Relaxed surfaces of MgMo2O5 (Cmcm)

Miller indices refer to the conventional cell with roughly a = 3.9 Å, b = 10.4 Å, c = 10.5 Å. A slab's termination, or an adsorbate's site, needn't be the most stable one. Unless it was free, the lattice is the bulk crystal's, which may come from another functional.

A (110) slab with OH added as an adsorbate (1 H, 8 Mg, 16 Mo and 41 O atoms, net moment 1 μB), relaxed in r2SCAN+U with the first 19 atoms held:
66
Lattice="5.4538 0 0 0 10.3351 0 0 0 27.5145" pbc="T T F"
O 2.606 0.704 6.191
O 2.605 4.467 6.189
O 1.958 7.755 6.504
Mo 1.243 5.889 6.724
Mo 1.241 9.619 6.722
Mg 1.666 2.586 6.767
O 0.28 1.172 6.994
O 0.286 4.003 7.014
O 4.873 6.315 7.048
O 4.875 9.187 7.053
Mo 3.998 0.691 7.575
Mo 3.996 4.479 7.576
Mg 3.614 7.754 7.838
O 3.171 2.584 8.073
O 2.434 5.861 8.301
O 2.433 9.642 8.301
O 4.283 0.56 9.583
O 4.278 4.608 9.586
O 3.563 7.754 9.915
Mg 3.101 2.583 10.092
Mo 2.604 5.898 10.29
Mo 2.602 9.611 10.289
O 1.743 1.177 10.581
O 1.75 3.994 10.579
O 0.88 6.368 10.882
O 0.883 9.136 10.892
Mo 0.021 0.695 11.169
Mo 0.024 4.47 11.156
Mg 4.974 7.754 11.426
O 4.558 2.584 11.512
O 3.807 5.814 11.859
O 3.801 9.696 11.86
O 0.194 4.532 13.15
O 0.174 0.639 13.171
O 4.893 7.762 13.503
Mg 4.486 2.573 13.59
Mo 3.977 5.874 13.85
Mo 3.963 9.641 13.853
O 3.102 1.196 14.115
O 3.131 3.974 14.128
O 2.257 6.353 14.445
O 2.24 9.146 14.424
Mo 1.401 0.71 14.749
Mo 1.407 4.446 14.709
Mg 0.882 7.749 14.932
O 0.467 2.584 15.089
O 5.18 5.757 15.419
O 5.128 9.759 15.465
O 1.595 0.564 16.707
O 1.56 4.514 16.689
O 0.746 7.811 16.959
Mg 0.386 2.617 17.135
Mo 5.429 5.855 17.429
Mo 5.397 9.736 17.46
O 4.586 1.148 17.665
O 4.569 4.022 17.926
O 3.707 6.341 18.024
O 3.583 9.205 17.976
Mg 2.296 7.685 18.188
Mo 2.736 4.417 18.278
Mo 2.763 0.675 18.449
O 2.03 2.59 18.422
O 1.375 5.87 18.802
O 1.048 9.675 18.882
O 3.39 0.782 20.253
H 2.789 0.397 20.902

A (110) slab with OH added as an adsorbate (1 H, 8 Mg, 16 Mo and 41 O atoms, net moment 3 μB), relaxed in r2SCAN+U with the first 19 atoms held:
66
Lattice="5.4538 0 0 0 10.3351 0 0 0 27.5145" pbc="T T F"
O 2.606 0.704 6.191
O 2.605 4.467 6.189
O 1.958 7.755 6.504
Mo 1.243 5.889 6.724
Mo 1.241 9.619 6.722
Mg 1.666 2.586 6.767
O 0.28 1.172 6.994
O 0.286 4.003 7.014
O 4.873 6.315 7.048
O 4.875 9.187 7.053
Mo 3.998 0.691 7.575
Mo 3.996 4.479 7.576
Mg 3.614 7.754 7.838
O 3.171 2.584 8.073
O 2.434 5.861 8.301
O 2.433 9.642 8.301
O 4.283 0.56 9.583
O 4.278 4.608 9.586
O 3.563 7.754 9.915
Mg 3.102 2.584 10.092
Mo 2.604 5.899 10.291
Mo 2.604 9.611 10.288
O 1.745 1.177 10.575
O 1.75 3.996 10.583
O 0.879 6.37 10.876
O 0.884 9.136 10.887
Mo 0.026 0.695 11.166
Mo 0.024 4.474 11.156
Mg 4.974 7.754 11.429
O 4.559 2.586 11.513
O 3.804 5.816 11.864
O 3.803 9.691 11.861
O 0.199 4.55 13.15
O 0.196 0.624 13.16
O 4.896 7.757 13.505
Mg 4.469 2.581 13.581
Mo 3.976 5.873 13.858
Mo 3.965 9.643 13.852
O 3.1 1.202 14.103
O 3.122 3.977 14.139
O 2.255 6.352 14.446
O 2.255 9.165 14.48
Mo 1.395 4.448 14.718
Mo 1.395 0.734 14.753
Mg 0.893 7.756 14.934
O 0.429 2.598 15.072
O 5.177 5.736 15.431
O 5.161 9.767 15.425
O 1.529 0.775 16.742
O 1.544 4.45 16.72
O 0.803 7.763 16.962
Mg 0.394 2.592 17.138
Mo 5.442 5.853 17.44
Mo 5.41 9.649 17.415
O 4.395 1.173 17.735
O 4.567 4.013 17.973
O 3.689 6.329 17.975
O 3.72 9.166 18.102
Mo 2.744 4.447 18.297
Mg 2.316 7.757 18.274
Mo 2.747 0.735 18.428
O 2.025 2.586 18.568
O 1.381 5.866 18.824
O 1.362 9.658 18.775
O 3.066 0.732 20.305
H 2.854 1.584 20.708

A (110) slab with OH added as an adsorbate (1 H, 8 Mg, 16 Mo and 41 O atoms, net moment 1 μB), relaxed in r2SCAN+U with the first 19 atoms held:
66
Lattice="5.4538 0 0 0 10.3351 0 0 0 27.5145" pbc="T T F"
O 2.606 0.704 6.191
O 2.605 4.467 6.189
O 1.958 7.755 6.504
Mo 1.243 5.889 6.724
Mo 1.241 9.619 6.722
Mg 1.666 2.586 6.767
O 0.28 1.172 6.994
O 0.286 4.003 7.014
O 4.873 6.315 7.048
O 4.875 9.187 7.053
Mo 3.998 0.691 7.575
Mo 3.996 4.479 7.576
Mg 3.614 7.754 7.838
O 3.171 2.584 8.073
O 2.434 5.861 8.301
O 2.433 9.642 8.301
O 4.283 0.56 9.583
O 4.278 4.608 9.586
O 3.563 7.754 9.915
Mg 3.1 2.582 10.091
Mo 2.603 5.897 10.29
Mo 2.601 9.611 10.289
O 1.741 1.176 10.582
O 1.751 3.993 10.576
O 0.88 6.366 10.884
O 0.883 9.136 10.895
Mo 0.02 0.695 11.17
Mo 0.025 4.467 11.155
Mg 4.973 7.752 11.426
O 4.556 2.58 11.512
O 3.81 5.815 11.853
O 3.798 9.702 11.864
O 0.187 4.52 13.147
O 0.18 0.643 13.177
O 4.885 7.768 13.502
Mg 4.481 2.576 13.593
Mo 3.972 5.868 13.845
Mo 3.957 9.648 13.857
O 3.092 1.201 14.131
O 3.124 3.972 14.12
O 2.246 6.347 14.418
O 2.237 9.153 14.439
Mo 1.401 4.442 14.71
Mo 1.389 0.718 14.765
Mg 0.889 7.738 14.902
O 0.454 2.584 15.102
O 5.172 5.748 15.405
O 5.119 9.791 15.469
O 1.587 0.603 16.749
O 1.548 4.522 16.684
O 0.751 7.804 16.916
Mg 0.4 2.629 17.16
Mo 5.421 5.863 17.417
Mo 5.41 9.672 17.461
O 4.562 1.144 17.686
O 4.565 4.032 17.933
O 3.693 6.364 17.973
O 3.645 9.16 18.009
Mg 2.281 7.705 18.22
Mo 2.73 4.452 18.281
Mo 2.81 0.687 18.389
O 2.011 2.663 18.474
O 1.362 5.899 18.799
O 1.067 9.559 18.84
O 2.915 0.745 20.279
H 2.783 1.631 20.64

A (110) slab with OH added as an adsorbate (1 H, 8 Mg, 16 Mo and 41 O atoms, net moment 1 μB), relaxed in r2SCAN+U with the first 19 atoms held:
66
Lattice="5.4538 0 0 0 10.3351 0 0 0 27.5145" pbc="T T F"
O 2.606 0.704 6.191
O 2.605 4.467 6.189
O 1.958 7.755 6.504
Mo 1.243 5.889 6.724
Mo 1.241 9.619 6.722
Mg 1.666 2.586 6.767
O 0.28 1.172 6.994
O 0.286 4.003 7.014
O 4.873 6.315 7.048
O 4.875 9.187 7.053
Mo 3.998 0.691 7.575
Mo 3.996 4.479 7.576
Mg 3.614 7.754 7.838
O 3.171 2.584 8.073
O 2.434 5.861 8.301
O 2.433 9.642 8.301
O 4.283 0.56 9.583
O 4.278 4.608 9.586
O 3.563 7.754 9.915
Mg 3.1 2.582 10.092
Mo 2.594 5.898 10.287
Mo 2.607 9.62 10.289
O 1.745 1.181 10.568
O 1.741 3.996 10.585
O 0.872 6.367 10.883
O 0.887 9.14 10.889
Mo 0.028 0.699 11.174
Mo 0.015 4.468 11.16
Mg 4.975 7.765 11.413
O 4.553 2.589 11.519
O 3.782 5.786 11.868
O 3.81 9.707 11.851
O 0.204 0.636 13.163
O 0.179 4.535 13.168
O 4.884 7.736 13.472
Mg 4.478 2.569 13.599
Mo 3.948 5.875 13.848
Mo 3.987 9.646 13.847
O 3.118 1.194 14.11
O 3.111 3.973 14.178
O 2.228 6.347 14.441
O 2.273 9.152 14.449
Mo 1.374 4.435 14.721
Mo 1.419 0.711 14.779
Mg 0.886 7.794 14.879
O 0.454 2.587 15.091
O 5.206 9.682 15.392
O 5.129 5.753 15.455
O 1.565 0.675 16.738
O 1.437 4.52 16.744
O 0.847 7.642 16.924
Mg 0.37 2.541 17.156
Mo 0.012 5.937 17.411
Mo 5.385 9.687 17.44
O 4.457 1.155 17.647
O 4.563 4.03 17.91
O 3.886 6.404 18.08
O 3.656 9.127 18.076
Mo 2.748 4.37 18.262
Mg 2.272 7.778 18.36
Mo 2.778 0.621 18.492
O 1.977 2.677 18.541
O 1.435 5.886 18.775
O 1.209 9.546 18.819
O 3.079 0.643 20.372
H 2.93 1.503 20.783

A (110) slab with O added as an adsorbate (8 Mg, 16 Mo and 41 O atoms, net moment 2 μB), relaxed in r2SCAN+U with the first 19 atoms held:
65
Lattice="5.4538 0 0 0 10.3351 0 0 0 27.5145" pbc="T T F"
O 2.606 0.704 6.191
O 2.605 4.467 6.189
O 1.958 7.755 6.504
Mo 1.243 5.889 6.724
Mo 1.241 9.619 6.722
Mg 1.666 2.586 6.767
O 0.28 1.172 6.994
O 0.286 4.003 7.014
O 4.873 6.315 7.048
O 4.875 9.187 7.053
Mo 3.998 0.691 7.575
Mo 3.996 4.479 7.576
Mg 3.614 7.754 7.838
O 3.171 2.584 8.073
O 2.434 5.861 8.301
O 2.433 9.642 8.301
O 4.283 0.56 9.583
O 4.278 4.608 9.586
O 3.563 7.754 9.915
Mg 3.101 2.591 10.091
Mo 2.601 5.895 10.289
Mo 2.603 9.609 10.289
O 1.747 1.176 10.578
O 1.744 3.994 10.577
O 0.879 6.368 10.886
O 0.882 9.136 10.883
Mo 0.023 0.697 11.156
Mo 0.024 4.473 11.17
Mg 4.974 7.75 11.427
O 4.557 2.58 11.513
O 3.801 5.818 11.855
O 3.799 9.701 11.868
O 0.204 0.62 13.154
O 0.18 4.541 13.162
O 4.893 7.758 13.499
Mg 4.469 2.602 13.584
Mo 3.956 5.87 13.846
Mo 3.977 9.634 13.858
O 3.097 3.976 14.094
O 3.127 1.197 14.155
O 2.242 6.348 14.46
O 2.262 9.155 14.466
Mo 1.395 0.724 14.718
Mo 1.396 4.444 14.759
Mg 0.882 7.745 14.942
O 0.432 2.569 15.079
O 5.149 5.769 15.418
O 5.188 9.758 15.439
O 1.555 0.716 16.732
O 1.508 4.463 16.718
O 0.788 7.722 16.979
Mg 0.374 2.619 17.128
Mo 5.398 5.803 17.404
Mo 5.449 9.649 17.442
O 4.407 3.994 17.758
O 4.578 1.145 17.974
O 3.64 6.278 18.036
O 3.698 9.172 17.998
Mo 2.756 0.715 18.281
Mg 2.308 7.747 18.257
O 2.066 2.651 18.483
Mo 2.757 4.447 18.583
O 1.323 5.795 18.819
O 1.39 9.63 18.823
O 3.167 4.443 20.205

A (110) slab with O added as an adsorbate (8 Mg, 16 Mo and 41 O atoms, net moment 2 μB), relaxed in r2SCAN+U with the first 19 atoms held:
65
Lattice="5.4538 0 0 0 10.3351 0 0 0 27.5145" pbc="T T F"
O 2.606 0.704 6.191
O 2.605 4.467 6.189
O 1.958 7.755 6.504
Mo 1.243 5.889 6.724
Mo 1.241 9.619 6.722
Mg 1.666 2.586 6.767
O 0.28 1.172 6.994
O 0.286 4.003 7.014
O 4.873 6.315 7.048
O 4.875 9.187 7.053
Mo 3.998 0.691 7.575
Mo 3.996 4.479 7.576
Mg 3.614 7.754 7.838
O 3.171 2.584 8.073
O 2.434 5.861 8.301
O 2.433 9.642 8.301
O 4.283 0.56 9.583
O 4.278 4.608 9.586
O 3.563 7.754 9.915
Mg 3.097 2.603 10.09
Mo 2.602 5.89 10.293
Mo 2.598 9.61 10.284
O 1.751 1.183 10.575
O 1.735 3.997 10.581
O 0.886 6.371 10.906
O 0.877 9.149 10.887
Mo 0.019 0.714 11.143
Mo 0.02 4.476 11.191
Mg 4.974 7.757 11.422
O 4.546 2.598 11.51
O 3.814 9.696 11.835
O 3.793 5.781 11.875
O 0.128 0.702 13.143
O 0.21 4.511 13.202
O 4.863 7.753 13.485
Mg 4.475 2.599 13.6
Mo 3.929 9.63 13.819
Mo 3.963 5.858 13.868
O 3.074 1.194 14.092
O 3.102 3.967 14.17
O 2.18 9.139 14.292
O 2.264 6.34 14.523
Mo 1.36 0.709 14.664
Mo 1.404 4.449 14.837
Mg 0.86 7.732 14.923
O 0.453 2.557 15.154
O 5.19 5.815 15.416
O 5.1 9.768 15.416
O 1.716 0.345 16.587
O 1.504 4.464 16.851
O 0.77 7.812 16.949
Mg 0.189 2.745 17.162
Mo 5.35 9.651 17.418
Mo 5.373 5.881 17.453
O 4.358 4.149 17.636
O 4.458 1.213 17.724
Mo 2.65 0.769 18.155
O 3.615 6.471 18.193
O 3.696 9.274 18.289
Mg 2.198 7.881 18.383
O 1.844 2.311 18.514
Mo 2.738 4.768 18.589
O 1.283 9.722 18.793
O 1.188 6.085 18.863
O 2.982 4.273 20.163

A (110) slab with O added as an adsorbate (8 Mg, 16 Mo and 41 O atoms), relaxed in r2SCAN+U with the first 19 atoms held:
65
Lattice="5.4538 0 0 0 10.3351 0 0 0 27.5145" pbc="T T F"
O 2.606 0.704 6.191
O 2.605 4.467 6.189
O 1.958 7.755 6.504
Mo 1.243 5.889 6.724
Mo 1.241 9.619 6.722
Mg 1.666 2.586 6.767
O 0.28 1.172 6.994
O 0.286 4.003 7.014
O 4.873 6.315 7.048
O 4.875 9.187 7.053
Mo 3.998 0.691 7.575
Mo 3.996 4.479 7.576
Mg 3.614 7.754 7.838
O 3.171 2.584 8.073
O 2.434 5.861 8.301
O 2.433 9.642 8.301
O 4.283 0.56 9.583
O 4.278 4.608 9.586
O 3.563 7.754 9.915
Mg 3.098 2.59 10.093
Mo 2.6 5.898 10.287
Mo 2.598 9.612 10.29
O 1.742 1.179 10.579
O 1.745 3.998 10.585
O 0.879 6.372 10.881
O 0.88 9.141 10.9
Mo 0.018 0.699 11.166
Mo 0.022 4.479 11.168
Mg 4.968 7.754 11.43
O 4.555 2.596 11.518
O 3.812 5.804 11.847
O 3.799 9.701 11.854
O 0.158 0.653 13.162
O 0.199 4.56 13.183
O 4.837 7.725 13.495
Mg 4.446 2.575 13.581
Mo 3.925 5.838 13.838
Mo 3.938 9.616 13.857
O 3.1 1.186 14.146
O 3.03 3.951 14.055
O 2.145 6.303 14.363
O 2.204 9.138 14.419
Mo 1.376 0.702 14.726
Mo 1.372 4.463 14.799
Mg 0.819 7.744 14.952
O 0.476 2.633 15.065
O 5.106 5.765 15.396
O 5.139 9.715 15.409
O 1.622 4.63 16.555
O 1.477 0.647 16.69
O 0.775 7.715 16.969
Mg 0.292 2.527 17.191
Mo 5.381 5.785 17.46
Mo 5.383 9.607 17.455
O 4.474 3.971 17.691
O 4.511 1.112 17.939
O 3.631 9.136 17.986
O 3.659 6.271 18.197
Mo 2.674 0.742 18.278
Mg 2.258 7.723 18.3
O 2 2.608 18.35
Mo 2.859 4.474 18.731
O 1.262 5.815 18.813
O 1.318 9.648 18.833
O 3.204 4.256 20.342

A (110) slab with O added as an adsorbate (8 Mg, 16 Mo and 41 O atoms, net moment 2 μB), relaxed in r2SCAN+U with the first 19 atoms held:
65
Lattice="5.4538 0 0 0 10.3351 0 0 0 27.5145" pbc="T T F"
O 2.606 0.704 6.191
O 2.605 4.467 6.189
O 1.958 7.755 6.504
Mo 1.243 5.889 6.724
Mo 1.241 9.619 6.722
Mg 1.666 2.586 6.767
O 0.28 1.172 6.994
O 0.286 4.003 7.014
O 4.873 6.315 7.048
O 4.875 9.187 7.053
Mo 3.998 0.691 7.575
Mo 3.996 4.479 7.576
Mg 3.614 7.754 7.838
O 3.171 2.584 8.073
O 2.434 5.861 8.301
O 2.433 9.642 8.301
O 4.283 0.56 9.583
O 4.278 4.608 9.586
O 3.563 7.754 9.915
Mg 3.101 2.593 10.093
Mo 2.605 5.888 10.29
Mo 2.595 9.61 10.285
O 1.742 1.178 10.581
O 1.743 3.992 10.575
O 0.882 6.366 10.883
O 0.875 9.141 10.883
Mo 0.017 0.704 11.158
Mo 0.026 4.474 11.177
Mg 4.976 7.743 11.409
O 4.554 2.582 11.52
O 3.805 5.801 11.854
O 3.785 9.723 11.865
O 0.183 0.635 13.164
O 0.203 4.543 13.167
O 4.888 7.77 13.467
Mg 4.482 2.606 13.6
Mo 3.988 5.867 13.849
Mo 3.956 9.63 13.843
O 3.126 3.982 14.118
O 3.118 1.198 14.174
O 2.272 6.358 14.45
O 2.236 9.155 14.435
Mo 1.382 0.73 14.714
Mo 1.425 4.462 14.782
Mg 0.884 7.718 14.885
O 0.462 2.581 15.085
O 5.2 5.849 15.407
O 5.141 9.733 15.448
O 1.449 0.631 16.73
O 1.556 4.503 16.733
O 0.852 7.854 16.936
Mg 0.373 2.633 17.138
Mo 5.404 5.76 17.437
Mo 0.022 9.565 17.408
O 4.465 4.02 17.665
O 4.568 1.139 17.88
O 3.64 6.331 18.137
O 3.892 9.094 18.071
Mo 2.751 0.823 18.249
O 2.005 2.538 18.442
Mg 2.284 7.745 18.356
Mo 2.812 4.577 18.627
O 1.233 5.945 18.825
O 1.443 9.636 18.772
O 3.116 4.338 20.249

A (110) slab with O added as an adsorbate (8 Mg, 16 Mo and 41 O atoms, net moment 2 μB), relaxed in r2SCAN+U with the first 19 atoms held:
65
Lattice="5.4538 0 0 0 10.3351 0 0 0 27.5145" pbc="T T F"
O 2.606 0.704 6.191
O 2.605 4.467 6.189
O 1.958 7.755 6.504
Mo 1.243 5.889 6.724
Mo 1.241 9.619 6.722
Mg 1.666 2.586 6.767
O 0.28 1.172 6.994
O 0.286 4.003 7.014
O 4.873 6.315 7.048
O 4.875 9.187 7.053
Mo 3.998 0.691 7.575
Mo 3.996 4.479 7.576
Mg 3.614 7.754 7.838
O 3.171 2.584 8.073
O 2.434 5.861 8.301
O 2.433 9.642 8.301
O 4.283 0.56 9.583
O 4.278 4.608 9.586
O 3.563 7.754 9.915
Mg 3.1 2.594 10.091
Mo 2.598 5.896 10.29
Mo 2.604 9.611 10.287
O 1.749 1.18 10.571
O 1.741 3.997 10.585
O 0.879 6.37 10.892
O 0.884 9.14 10.891
Mo 0.025 0.704 11.154
Mo 0.019 4.475 11.174
Mg 4.973 7.754 11.426
O 4.554 2.589 11.512
O 3.796 5.807 11.862
O 3.81 9.697 11.854
O 0.19 0.654 13.147
O 0.172 4.525 13.181
O 4.88 7.739 13.501
Mg 4.481 2.604 13.594
Mo 3.973 9.639 13.843
Mo 3.947 5.857 13.854
O 3.128 1.201 14.124
O 3.084 3.972 14.129
O 2.226 6.354 14.433
O 2.25 9.159 14.421
Mo 1.403 0.73 14.706
Mo 1.385 4.46 14.778
Mg 0.884 7.77 14.9
O 0.456 2.584 15.108
O 5.177 9.755 15.405
O 5.1 5.703 15.465
O 1.562 0.63 16.683
O 1.554 4.602 16.755
O 0.732 7.691 16.915
Mg 0.395 2.558 17.15
Mo 5.427 9.638 17.413
Mo 5.387 5.813 17.452
O 4.554 4.006 17.725
O 4.581 1.127 17.93
O 3.57 6.299 17.92
O 3.698 9.14 17.99
Mg 2.272 7.792 18.198
Mo 2.744 0.711 18.265
O 2.084 2.56 18.366
Mo 2.814 4.461 18.49
O 1.37 9.609 18.79
O 1.008 5.934 18.852
O 2.997 4.578 20.143

A (110) slab (8 Mg, 16 Mo and 40 O atoms), relaxed in r2SCAN+U with the first 19 atoms held:
64
Lattice="5.4538 0 0 0 10.3351 0 0 0 27.5145" pbc="T T F"
O 2.606 0.704 6.191
O 2.605 4.467 6.189
O 1.958 7.755 6.504
Mo 1.243 5.889 6.724
Mo 1.241 9.619 6.722
Mg 1.666 2.586 6.767
O 0.28 1.172 6.994
O 0.286 4.003 7.014
O 4.873 6.315 7.048
O 4.875 9.187 7.053
Mo 3.998 0.691 7.575
Mo 3.996 4.479 7.576
Mg 3.614 7.754 7.838
O 3.171 2.584 8.073
O 2.434 5.861 8.301
O 2.433 9.642 8.301
O 4.283 0.56 9.583
O 4.278 4.608 9.586
O 3.563 7.754 9.915
Mg 3.1 2.592 10.092
Mo 2.607 5.89 10.294
Mo 2.597 9.61 10.287
O 1.743 1.178 10.58
O 1.747 3.992 10.577
O 0.882 6.366 10.882
O 0.878 9.14 10.889
Mo 0.017 0.703 11.158
Mo 0.025 4.473 11.168
Mg 4.974 7.745 11.415
O 4.553 2.583 11.516
O 3.81 5.8 11.856
O 3.791 9.718 11.865
O 0.179 0.649 13.166
O 0.202 4.527 13.161
O 4.889 7.768 13.478
Mg 4.486 2.599 13.601
Mo 3.959 9.635 13.848
Mo 3.995 5.862 13.86
O 3.128 3.976 14.136
O 3.116 1.202 14.166
O 2.267 6.353 14.423
O 2.233 9.162 14.421
Mo 1.383 0.737 14.717
Mo 1.414 4.462 14.759
Mg 0.897 7.718 14.872
O 0.462 2.587 15.103
O 5.204 5.807 15.409
O 5.139 9.754 15.453
O 1.482 0.634 16.729
O 1.577 4.515 16.723
O 0.898 7.88 16.906
Mg 0.413 2.626 17.184
Mo 0.047 9.571 17.41
Mo 0 5.84 17.48
O 4.603 1.135 17.877
O 4.679 4.023 17.907
O 3.701 6.411 18.034
O 3.931 9.107 18.106
Mo 2.787 0.798 18.252
Mo 2.803 4.571 18.339
Mg 2.32 7.753 18.341
O 2.04 2.492 18.504
O 1.469 9.626 18.776
O 1.272 6.016 18.868

A (110) slab with O2H added as an adsorbate (1 H, 8 Mg, 16 Mo and 42 O atoms, net moment 1 μB), relaxed in r2SCAN+U with the first 19 atoms held:
67
Lattice="5.4538 0 0 0 10.3351 0 0 0 27.5145" pbc="T T F"
O 2.606 0.704 6.191
O 2.605 4.467 6.189
O 1.958 7.755 6.504
Mo 1.243 5.889 6.724
Mo 1.241 9.619 6.722
Mg 1.666 2.586 6.767
O 0.28 1.172 6.994
O 0.286 4.003 7.014
O 4.873 6.315 7.048
O 4.875 9.187 7.053
Mo 3.998 0.691 7.575
Mo 3.996 4.479 7.576
Mg 3.614 7.754 7.838
O 3.171 2.584 8.073
O 2.434 5.861 8.301
O 2.433 9.642 8.301
O 4.283 0.56 9.583
O 4.278 4.608 9.586
O 3.563 7.754 9.915
Mg 3.1 2.586 10.091
Mo 2.603 5.898 10.291
Mo 2.604 9.612 10.289
O 1.746 1.178 10.577
O 1.748 3.996 10.583
O 0.879 6.369 10.881
O 0.883 9.138 10.888
Mo 0.024 0.698 11.163
Mo 0.022 4.474 11.158
Mg 4.975 7.755 11.427
O 4.557 2.587 11.511
O 3.803 5.81 11.863
O 3.805 9.697 11.859
O 0.191 0.638 13.16
O 0.19 4.537 13.156
O 4.895 7.755 13.5
Mg 4.475 2.584 13.583
Mo 3.975 5.876 13.858
Mo 3.97 9.638 13.852
O 3.108 1.199 14.114
O 3.121 3.977 14.142
O 2.249 6.354 14.436
O 2.251 9.157 14.448
Mo 1.398 0.723 14.739
Mo 1.396 4.455 14.72
Mg 0.887 7.755 14.941
O 0.44 2.591 15.086
O 5.172 5.761 15.436
O 5.167 9.742 15.428
O 1.579 0.655 16.716
O 1.56 4.518 16.709
O 0.82 7.761 16.98
Mg 0.344 2.597 17.12
Mo 5.428 9.643 17.429
Mo 5.438 5.857 17.451
O 4.431 1.157 17.74
O 4.554 4.015 17.935
O 3.695 6.328 18.035
O 3.71 9.191 18.095
Mo 2.732 4.436 18.299
Mg 2.325 7.76 18.29
Mo 2.737 0.756 18.385
O 1.959 2.57 18.415
O 1.37 5.853 18.847
O 1.36 9.672 18.818
O 3.022 0.893 20.277
O 3.431 2.202 20.729
H 2.841 2.304 21.49

A (110) slab with O2H added as an adsorbate (1 H, 8 Mg, 16 Mo and 42 O atoms, net moment 1 μB), relaxed in r2SCAN+U with the first 19 atoms held:
67
Lattice="5.4538 0 0 0 10.3351 0 0 0 27.5145" pbc="T T F"
O 2.606 0.704 6.191
O 2.605 4.467 6.189
O 1.958 7.755 6.504
Mo 1.243 5.889 6.724
Mo 1.241 9.619 6.722
Mg 1.666 2.586 6.767
O 0.28 1.172 6.994
O 0.286 4.003 7.014
O 4.873 6.315 7.048
O 4.875 9.187 7.053
Mo 3.998 0.691 7.575
Mo 3.996 4.479 7.576
Mg 3.614 7.754 7.838
O 3.171 2.584 8.073
O 2.434 5.861 8.301
O 2.433 9.642 8.301
O 4.283 0.56 9.583
O 4.278 4.608 9.586
O 3.563 7.754 9.915
Mg 3.099 2.589 10.091
Mo 2.602 5.895 10.289
Mo 2.601 9.611 10.289
O 1.745 1.179 10.578
O 1.745 3.995 10.579
O 0.882 6.368 10.889
O 0.88 9.141 10.89
Mo 0.02 0.701 11.159
Mo 0.024 4.472 11.169
Mg 4.975 7.754 11.424
O 4.552 2.588 11.512
O 3.804 5.803 11.86
O 3.801 9.702 11.856
O 0.17 0.659 13.158
O 0.199 4.522 13.171
O 4.881 7.75 13.493
Mg 4.479 2.588 13.591
Mo 3.967 5.865 13.847
Mo 3.953 9.632 13.85
O 3.105 1.198 14.137
O 3.108 3.972 14.128
O 2.252 6.353 14.441
O 2.224 9.153 14.419
Mo 1.382 0.72 14.718
Mo 1.407 4.453 14.763
Mg 0.87 7.744 14.931
O 0.446 2.592 15.113
O 5.171 5.759 15.424
O 5.14 9.75 15.424
O 1.526 0.604 16.69
O 1.625 4.609 16.749
O 0.754 7.723 16.956
Mg 0.273 2.572 17.138
Mo 5.366 5.807 17.421
Mo 5.394 9.632 17.439
O 4.414 4.016 17.699
O 4.522 1.139 17.949
O 3.589 6.289 18.045
O 3.659 9.155 18.031
Mg 2.253 7.777 18.238
Mo 2.691 0.735 18.268
O 1.958 2.591 18.336
Mo 2.675 4.509 18.479
O 1.329 9.641 18.832
O 1.259 5.887 18.868
O 2.756 3.765 20.262
O 3.453 5.006 20.539
H 2.743 5.555 20.921

A (110) slab with O2H added as an adsorbate (1 H, 8 Mg, 16 Mo and 42 O atoms, net moment 1 μB), relaxed in r2SCAN+U with the first 19 atoms held:
67
Lattice="5.4538 0 0 0 10.3351 0 0 0 27.5145" pbc="T T F"
O 2.606 0.704 6.191
O 2.605 4.467 6.189
O 1.958 7.755 6.504
Mo 1.243 5.889 6.724
Mo 1.241 9.619 6.722
Mg 1.666 2.586 6.767
O 0.28 1.172 6.994
O 0.286 4.003 7.014
O 4.873 6.315 7.048
O 4.875 9.187 7.053
Mo 3.998 0.691 7.575
Mo 3.996 4.479 7.576
Mg 3.614 7.754 7.838
O 3.171 2.584 8.073
O 2.434 5.861 8.301
O 2.433 9.642 8.301
O 4.283 0.56 9.583
O 4.278 4.608 9.586
O 3.563 7.754 9.915
Mg 3.095 2.587 10.094
Mo 2.597 5.899 10.286
Mo 2.597 9.616 10.29
O 1.74 1.182 10.582
O 1.742 3.999 10.592
O 0.875 6.373 10.875
O 0.876 9.145 10.897
Mo 0.016 0.698 11.174
Mo 0.016 4.483 11.166
Mg 4.97 7.761 11.42
O 4.551 2.602 11.523
O 3.807 5.791 11.848
O 3.799 9.707 11.846
O 0.134 0.661 13.173
O 0.206 4.584 13.191
O 4.835 7.724 13.475
Mg 4.442 2.552 13.58
Mo 3.93 5.86 13.836
Mo 3.929 9.603 13.85
O 3.088 1.174 14.139
O 3.046 3.96 14.083
O 2.147 6.322 14.337
O 2.187 9.112 14.368
Mo 1.381 0.667 14.738
Mo 1.382 4.489 14.782
Mg 0.798 7.754 14.989
O 0.498 2.641 15.052
O 5.106 5.838 15.411
O 5.113 9.637 15.415
O 1.654 4.734 16.531
O 1.578 0.392 16.636
Mg 0.086 2.549 17.038
O 0.78 7.724 17.057
O 4.315 4.017 17.486
Mo 5.312 5.844 17.475
Mo 5.322 9.626 17.478
O 4.402 1.131 17.724
O 1.747 2.569 18.157
O 3.62 9.177 18.194
Mo 2.568 0.802 18.335
O 3.67 6.265 18.326
Mg 2.269 7.735 18.382
Mo 2.701 4.348 18.507
O 1.221 5.715 18.834
O 1.223 9.748 18.906
O 3.292 2.061 20.22
O 3.202 3.577 20.2
H 4.248 1.989 20.366
